Relaxed crystal structures

Rh2Se3 (R-3m), relaxed in r2SCAN+rVV10:
{"group": "R-3m", "cell": {"a": 3.553, "c": 25.636}, "sites": [["Rh", "6c", 0, 0, 0.3995], ["Se", "3a", 0, 0, 0], ["Se", "6c", 0, 0, 0.2176]]}

Th2Se3 (Pnma), relaxed in r2SCAN+rVV10:
{"group": "Pnma", "cell": {"a": 11.304, "b": 4.039, "c": 11.448}, "sites": [["Th", "4c", 0.023, 0.25, 0.1843], ["Th", "4c", 0.1979, 0.25, 0.5157], ["Se", "4c", 0.1225, 0.25, 0.9442], ["Se", "4c", 0.2835, 0.25, 0.205], ["Se", "4c", 0.4466, 0.25, 0.8779]]}

Th2Se3 (R-3m), relaxed in r2SCAN+rVV10:
{"group": "R-3m", "cell": {"a": 4.217, "c": 29.178}, "sites": [["Th", "6c", 0, 0, 0.3931], ["Se", "3a", 0, 0, 0], ["Se", "6c", 0, 0, 0.2193]]}
